Relaxed structures from a DFT study of W(CH3)6 adsorbed on Si-terminated tetragonal WSi2(112)

They can include metastable forms and reference structures, such as a clean host or a free molecule. Learned potentials proposed many of the starting structures, and made any amorphous part.

A slab (C6H18Si60W25), relaxed in rev-vdW-DF2 with the first 48 atoms held:
109
Lattice="12.8777 0 0 -3.2607 9.6582 0 0 0 27.5" pbc="T T F"
Si 3.079 3.092 6
Si 9.518 3.092 6
Si -0.154 6.311 6
Si 6.285 6.311 6
Si 3.051 9.531 6
Si 9.49 9.531 6
Si 5.51 2.3 6.67
Si 11.949 2.3 6.67
Si 2.276 5.519 6.67
Si 8.715 5.519 6.67
Si -0.957 8.739 6.67
Si 5.482 8.739 6.67
W 1.479 1.485 7.322
W 7.918 1.485 7.322
W 4.685 4.705 7.322
W 11.124 4.705 7.322
W 1.451 7.924 7.322
W 7.89 7.924 7.322
Si 3.887 0.671 7.973
Si 10.326 0.671 7.973
Si 0.654 3.89 7.973
Si 7.093 3.89 7.973
Si 3.86 7.109 7.973
Si 10.299 7.109 7.973
Si 3.085 3.098 8.643
Si 9.524 3.098 8.643
Si -0.148 6.317 8.643
Si 6.29 6.317 8.643
Si 3.057 9.537 8.643
Si 9.496 9.537 8.643
W 5.493 2.283 9.294
W 11.932 2.283 9.294
W 2.26 5.503 9.294
W 8.699 5.503 9.294
W -0.973 8.722 9.294
W 5.465 8.722 9.294
Si 1.462 1.468 9.946
Si 7.901 1.468 9.946
Si 4.668 4.688 9.946
Si 11.107 4.688 9.946
Si 1.435 7.907 9.946
Si 7.874 7.907 9.946
Si 3.893 0.676 10.616
Si 10.332 0.676 10.616
Si 0.66 3.896 10.616
Si 7.099 3.896 10.616
Si 3.866 7.115 10.616
Si 10.304 7.115 10.616
W 3.077 3.09 11.27
W 9.517 3.088 11.27
W -0.155 6.309 11.268
W 6.281 6.31 11.27
W 3.05 9.529 11.27
W 9.489 9.53 11.269
Si 5.504 2.299 11.883
Si 11.944 2.298 11.883
Si 2.271 5.518 11.882
Si 8.71 5.519 11.873
Si -0.96 8.738 11.885
Si 5.478 8.738 11.883
Si 1.464 1.457 12.766
Si 7.903 1.457 12.763
Si 4.669 4.676 12.764
Si 11.11 4.676 12.769
Si 1.435 7.896 12.768
Si 7.875 7.896 12.768
W 3.917 0.703 13.179
W 10.356 0.703 13.178
W 0.684 3.922 13.178
W 7.122 3.923 13.172
W 3.889 7.142 13.179
W 10.331 7.144 13.167
Si 3.088 3.057 13.885
Si 9.523 3.055 13.887
Si -0.147 6.277 13.885
Si 6.289 6.275 13.888
Si 3.059 9.497 13.885
Si 9.499 9.494 13.885
Si -0.753 2.23 14.394
Si 5.694 2.233 14.393
Si 2.455 5.449 14.391
Si 8.886 5.458 14.363
Si -0.788 8.672 14.4
Si 5.655 8.674 14.393
H 8.118 7.753 16.324
H 11.024 4.745 16.384
H 8.944 3.737 16.743
H 7.036 5.717 16.705
H 9.738 8.219 16.931
H -1.352 6.368 16.956
C 8.754 7.794 17.218
C -1.815 5.407 17.26
C 8.969 3.851 17.844
C 7.119 5.769 17.807
H -1.161 4.942 18.019
H 8.288 8.477 17.95
H 6.602 6.686 18.138
H 9.859 3.312 18.212
H 6.609 4.897 18.232
W 9.261 5.992 18.233
H 8.07 3.383 18.258
H -1.856 7.698 19.115
C 10.348 7.06 19.72
H 7.659 4.477 20.027
C 8.443 5.236 20.104
H 9.729 7.715 20.349
H -1.911 6.428 20.372
H 9.284 4.821 20.685
H 8.047 6.101 20.662

A slab (C6H18Si60W25), relaxed in rev-vdW-DF2 with the first 48 atoms held:
109
Lattice="12.8777 0 0 -3.2607 9.6582 0 0 0 27.5" pbc="T T F"
Si 3.079 3.092 6
Si 9.518 3.092 6
Si -0.154 6.311 6
Si 6.285 6.311 6
Si 3.051 9.531 6
Si 9.49 9.531 6
Si 5.51 2.3 6.67
Si 11.949 2.3 6.67
Si 2.276 5.519 6.67
Si 8.715 5.519 6.67
Si -0.957 8.739 6.67
Si 5.482 8.739 6.67
W 1.479 1.485 7.322
W 7.918 1.485 7.322
W 4.685 4.705 7.322
W 11.124 4.705 7.322
W 1.451 7.924 7.322
W 7.89 7.924 7.322
Si 3.887 0.671 7.973
Si 10.326 0.671 7.973
Si 0.654 3.89 7.973
Si 7.093 3.89 7.973
Si 3.86 7.109 7.973
Si 10.299 7.109 7.973
Si 3.085 3.098 8.643
Si 9.524 3.098 8.643
Si -0.148 6.317 8.643
Si 6.29 6.317 8.643
Si 3.057 9.537 8.643
Si 9.496 9.537 8.643
W 5.493 2.283 9.294
W 11.932 2.283 9.294
W 2.26 5.503 9.294
W 8.699 5.503 9.294
W -0.973 8.722 9.294
W 5.465 8.722 9.294
Si 1.462 1.468 9.946
Si 7.901 1.468 9.946
Si 4.668 4.688 9.946
Si 11.107 4.688 9.946
Si 1.435 7.907 9.946
Si 7.874 7.907 9.946
Si 3.893 0.676 10.616
Si 10.332 0.676 10.616
Si 0.66 3.896 10.616
Si 7.099 3.896 10.616
Si 3.866 7.115 10.616
Si 10.304 7.115 10.616
W 3.076 3.089 11.271
W 9.516 3.09 11.272
W -0.157 6.309 11.271
W 6.283 6.308 11.272
W 3.048 9.528 11.271
W 9.49 9.527 11.276
Si 5.504 2.299 11.881
Si 11.942 2.303 11.87
Si 2.272 5.519 11.881
Si 8.711 5.518 11.884
Si -0.961 8.736 11.884
Si 5.474 8.739 11.873
Si 1.471 1.454 12.755
Si 7.904 1.455 12.764
Si 4.67 4.673 12.76
Si 11.109 4.676 12.763
Si 1.438 7.894 12.763
Si 7.879 7.891 12.753
W 3.917 0.705 13.18
W 10.357 0.705 13.166
W 0.686 3.926 13.178
W 7.124 3.924 13.177
W 3.89 7.142 13.177
W 10.329 7.142 13.181
Si 9.526 3.044 13.892
Si 3.087 3.05 13.889
Si -0.144 6.27 13.888
Si 6.292 6.261 13.891
Si 3.062 9.487 13.887
Si 9.495 9.483 13.895
Si -0.712 2.204 14.361
Si 5.717 2.213 14.387
Si 2.487 5.43 14.388
Si 8.927 5.422 14.395
Si 5.712 8.635 14.358
Si -0.751 8.65 14.391
H 8.228 1.324 16.28
H 11.019 1.356 16.527
H 7.689 8.709 16.706
H 4.133 8.837 16.865
C 8.077 1.707 17.31
H 8.301 2.78 17.319
H 10.414 2.823 17.362
C 10.75 1.789 17.507
H 7.017 1.558 17.576
C 7.694 8.805 17.806
C 4.499 8.794 17.9
H 11.656 1.792 18.14
H 4.863 7.767 18.101
H 8.706 9.085 18.129
H 7.448 7.812 18.233
W 9.371 0.392 18.485
H 3.647 8.987 18.575
H 9.323 3.168 19.153
C 9.255 2.213 19.685
H 8.262 2.15 20.166
H 6.044 8.231 20.366
H 10.017 2.191 20.481
C 6.138 9.328 20.481
H 7.114 9.535 20.95
H 8.606 0.021 21.154

A slab (C6H18Si60W25), relaxed in rev-vdW-DF2 with the first 48 atoms held:
109
Lattice="12.8777 0 0 -3.2607 9.6582 0 0 0 27.5" pbc="T T F"
Si 3.079 3.092 6
Si 9.518 3.092 6
Si -0.154 6.311 6
Si 6.285 6.311 6
Si 3.051 9.531 6
Si 9.49 9.531 6
Si 5.51 2.3 6.67
Si 11.949 2.3 6.67
Si 2.276 5.519 6.67
Si 8.715 5.519 6.67
Si -0.957 8.739 6.67
Si 5.482 8.739 6.67
W 1.479 1.485 7.322
W 7.918 1.485 7.322
W 4.685 4.705 7.322
W 11.124 4.705 7.322
W 1.451 7.924 7.322
W 7.89 7.924 7.322
Si 3.887 0.671 7.973
Si 10.326 0.671 7.973
Si 0.654 3.89 7.973
Si 7.093 3.89 7.973
Si 3.86 7.109 7.973
Si 10.299 7.109 7.973
Si 3.085 3.098 8.643
Si 9.524 3.098 8.643
Si -0.148 6.317 8.643
Si 6.29 6.317 8.643
Si 3.057 9.537 8.643
Si 9.496 9.537 8.643
W 5.493 2.283 9.294
W 11.932 2.283 9.294
W 2.26 5.503 9.294
W 8.699 5.503 9.294
W -0.973 8.722 9.294
W 5.465 8.722 9.294
Si 1.462 1.468 9.946
Si 7.901 1.468 9.946
Si 4.668 4.688 9.946
Si 11.107 4.688 9.946
Si 1.435 7.907 9.946
Si 7.874 7.907 9.946
Si 3.893 0.676 10.616
Si 10.332 0.676 10.616
Si 0.66 3.896 10.616
Si 7.099 3.896 10.616
Si 3.866 7.115 10.616
Si 10.304 7.115 10.616
W 3.076 3.089 11.269
W 9.515 3.089 11.271
W -0.157 6.309 11.272
W 6.283 6.309 11.272
W 3.051 9.527 11.273
W 9.488 9.528 11.272
Si 5.502 2.304 11.869
Si 11.943 2.299 11.88
Si 2.273 5.517 11.88
Si 8.71 5.519 11.881
Si -0.964 8.74 11.875
Si 5.478 8.736 11.882
Si 1.465 1.456 12.766
Si 7.909 1.453 12.752
Si 4.67 4.674 12.77
Si 11.108 4.674 12.76
Si 1.439 7.892 12.753
Si 7.877 7.894 12.763
W 3.92 0.704 13.175
W 10.355 0.704 13.179
W 0.684 3.925 13.177
W 7.125 3.924 13.176
W 3.89 7.141 13.179
W 10.328 7.142 13.178
Si 3.09 3.051 13.881
Si 9.525 3.051 13.889
Si -0.148 6.265 13.89
Si 6.294 6.268 13.89
Si 3.058 9.475 13.891
Si 9.5 9.491 13.89
Si -0.734 2.218 14.385
Si 5.751 2.183 14.355
Si 2.467 5.44 14.386
Si 8.921 5.43 14.389
Si -0.741 8.641 14.367
Si 5.69 8.647 14.391
H 2.012 1.564 16.259
H 4.573 3.916 16.598
H 5.466 1.747 16.868
H 0.194 9.534 16.961
C 1.717 1.775 17.303
H 1.161 2.733 17.312
H 3.037 4.483 17.33
C 4.001 3.973 17.536
H 1.046 0.974 17.645
C 3.582 0.025 18.049
C 5.531 1.846 17.976
H 6.144 2.736 18.192
H 4.565 4.599 18.249
H 6.03 0.953 18.369
H 1.23 9.164 18.371
W 3.43 2.164 18.494
H -0.547 9.227 18.559
H 1.784 3.915 19.525
C 2.358 3.129 20.054
H 4.997 0.476 20.181
C 4.288 1.301 20.307
H 1.638 2.436 20.516
H 4.816 2.149 20.781
H 2.948 3.603 20.849
H 3.483 0.983 20.989

A slab (C6H18Si60W25), relaxed in rev-vdW-DF2 with the first 48 atoms held:
109
Lattice="12.8777 0 0 -3.2607 9.6582 0 0 0 27.5" pbc="T T F"
Si 3.079 3.092 6
Si 9.518 3.092 6
Si -0.154 6.311 6
Si 6.285 6.311 6
Si 3.051 9.531 6
Si 9.49 9.531 6
Si 5.51 2.3 6.67
Si 11.949 2.3 6.67
Si 2.276 5.519 6.67
Si 8.715 5.519 6.67
Si -0.957 8.739 6.67
Si 5.482 8.739 6.67
W 1.479 1.485 7.322
W 7.918 1.485 7.322
W 4.685 4.705 7.322
W 11.124 4.705 7.322
W 1.451 7.924 7.322
W 7.89 7.924 7.322
Si 3.887 0.671 7.973
Si 10.326 0.671 7.973
Si 0.654 3.89 7.973
Si 7.093 3.89 7.973
Si 3.86 7.109 7.973
Si 10.299 7.109 7.973
Si 3.085 3.098 8.643
Si 9.524 3.098 8.643
Si -0.148 6.317 8.643
Si 6.29 6.317 8.643
Si 3.057 9.537 8.643
Si 9.496 9.537 8.643
W 5.493 2.283 9.294
W 11.932 2.283 9.294
W 2.26 5.503 9.294
W 8.699 5.503 9.294
W -0.973 8.722 9.294
W 5.465 8.722 9.294
Si 1.462 1.468 9.946
Si 7.901 1.468 9.946
Si 4.668 4.688 9.946
Si 11.107 4.688 9.946
Si 1.435 7.907 9.946
Si 7.874 7.907 9.946
Si 3.893 0.676 10.616
Si 10.332 0.676 10.616
Si 0.66 3.896 10.616
Si 7.099 3.896 10.616
Si 3.866 7.115 10.616
Si 10.304 7.115 10.616
W 3.077 3.09 11.27
W 9.516 3.088 11.268
W -0.155 6.309 11.27
W 6.282 6.309 11.269
W 3.05 9.529 11.27
W 9.488 9.53 11.27
Si 5.504 2.299 11.882
Si 11.943 2.299 11.883
Si 2.271 5.518 11.883
Si 8.71 5.519 11.876
Si -0.961 8.739 11.88
Si 5.478 8.737 11.883
Si 1.465 1.457 12.764
Si 7.903 1.455 12.764
Si 4.669 4.676 12.765
Si 11.11 4.675 12.766
Si 1.438 7.896 12.762
Si 7.875 7.895 12.765
W 3.918 0.704 13.178
W 10.357 0.703 13.179
W 0.684 3.923 13.179
W 7.123 3.924 13.178
W 3.889 7.143 13.179
W 10.329 7.143 13.165
Si 3.088 3.056 13.887
Si 9.525 3.051 13.882
Si -0.147 6.275 13.888
Si 6.291 6.273 13.884
Si 3.06 9.494 13.886
Si 9.501 9.489 13.888
Si -0.734 2.215 14.393
Si 5.698 2.225 14.392
Si 2.458 5.447 14.392
Si 8.907 5.443 14.371
Si -0.771 8.661 14.385
Si 5.668 8.663 14.393
H -1.481 6.121 16.44
H 9.38 7.986 16.488
H 10.447 4.058 16.654
H 7.447 6.801 16.686
C -1.322 6.305 17.519
H -0.814 7.269 17.643
C 9.591 8.114 17.566
H 9.026 3.62 17.656
C 9.999 4.15 17.652
H 7.138 5.352 17.697
C 7.584 6.367 17.687
H -2.363 8.693 17.677
H -0.671 5.502 17.906
H 8.755 8.682 18.011
H 10.662 3.641 18.374
W 9.566 6.092 18.413
H 7.027 6.988 18.41
H -1.52 8.019 19.501
C -2.203 7.254 19.887
H 8.17 4.527 19.952
C 8.877 5.319 20.27
H -1.624 6.537 20.493
H 9.94 7.738 20.552
H 9.655 4.854 20.893
H 8.325 6.047 20.881

A slab (C6H18Si60W25), relaxed in rev-vdW-DF2 with the first 48 atoms held:
109
Lattice="12.8777 0 0 -3.2607 9.6582 0 0 0 27.5" pbc="T T F"
Si 3.079 3.092 6
Si 9.518 3.092 6
Si -0.154 6.311 6
Si 6.285 6.311 6
Si 3.051 9.531 6
Si 9.49 9.531 6
Si 5.51 2.3 6.67
Si 11.949 2.3 6.67
Si 2.276 5.519 6.67
Si 8.715 5.519 6.67
Si -0.957 8.739 6.67
Si 5.482 8.739 6.67
W 1.479 1.485 7.322
W 7.918 1.485 7.322
W 4.685 4.705 7.322
W 11.124 4.705 7.322
W 1.451 7.924 7.322
W 7.89 7.924 7.322
Si 3.887 0.671 7.973
Si 10.326 0.671 7.973
Si 0.654 3.89 7.973
Si 7.093 3.89 7.973
Si 3.86 7.109 7.973
Si 10.299 7.109 7.973
Si 3.085 3.098 8.643
Si 9.524 3.098 8.643
Si -0.148 6.317 8.643
Si 6.29 6.317 8.643
Si 3.057 9.537 8.643
Si 9.496 9.537 8.643
W 5.493 2.283 9.294
W 11.932 2.283 9.294
W 2.26 5.503 9.294
W 8.699 5.503 9.294
W -0.973 8.722 9.294
W 5.465 8.722 9.294
Si 1.462 1.468 9.946
Si 7.901 1.468 9.946
Si 4.668 4.688 9.946
Si 11.107 4.688 9.946
Si 1.435 7.907 9.946
Si 7.874 7.907 9.946
Si 3.893 0.676 10.616
Si 10.332 0.676 10.616
Si 0.66 3.896 10.616
Si 7.099 3.896 10.616
Si 3.866 7.115 10.616
Si 10.304 7.115 10.616
W 3.078 3.088 11.273
W 9.515 3.09 11.272
W -0.158 6.308 11.269
W 6.282 6.308 11.271
W 3.05 9.528 11.272
W 9.488 9.528 11.273
Si 5.505 2.297 11.883
Si 11.94 2.302 11.872
Si 2.269 5.523 11.871
Si 8.71 5.518 11.879
Si -0.96 8.735 11.881
Si 5.477 8.739 11.882
Si 1.468 1.453 12.75
Si 7.905 1.455 12.762
Si 4.675 4.672 12.752
Si 11.109 4.675 12.767
Si 1.437 7.892 12.77
Si 7.875 7.893 12.759
W 3.917 0.702 13.179
W 10.356 0.704 13.178
W 0.687 3.924 13.175
W 7.122 3.923 13.179
W 3.891 7.143 13.177
W 10.328 7.144 13.177
Si 3.085 3.037 13.89
Si 9.527 3.051 13.89
Si -0.145 6.269 13.881
Si 6.292 6.269 13.889
Si 3.061 9.487 13.889
Si 9.498 9.482 13.89
Si -0.705 2.196 14.359
Si 5.719 2.207 14.391
Si 2.519 5.401 14.36
Si 8.91 5.437 14.382
Si 5.691 8.648 14.389
Si -0.762 8.655 14.389
H -1.353 4.748 16.252
H 1.264 6.957 16.65
H 2.055 4.748 16.878
H -0.047 2.942 16.964
C 11.209 4.923 17.297
H 10.679 5.895 17.331
H -0.254 7.572 17.382
H 10.51 4.127 17.59
C 0.688 7.022 17.584
C 2.127 4.826 17.986
C 0.101 3.082 18.05
H 2.777 5.685 18.218
H 1.272 7.615 18.31
H 0.99 2.521 18.359
H 2.589 3.906 18.364
W 0.044 5.223 18.513
H -0.781 2.665 18.572
H -1.54 7.019 19.567
C -0.991 6.208 20.084
H 1.539 3.45 20.178
C 0.864 4.301 20.315
H -1.736 5.535 20.539
H 1.425 5.121 20.799
H -0.385 6.652 20.883
H 0.047 4.006 20.993
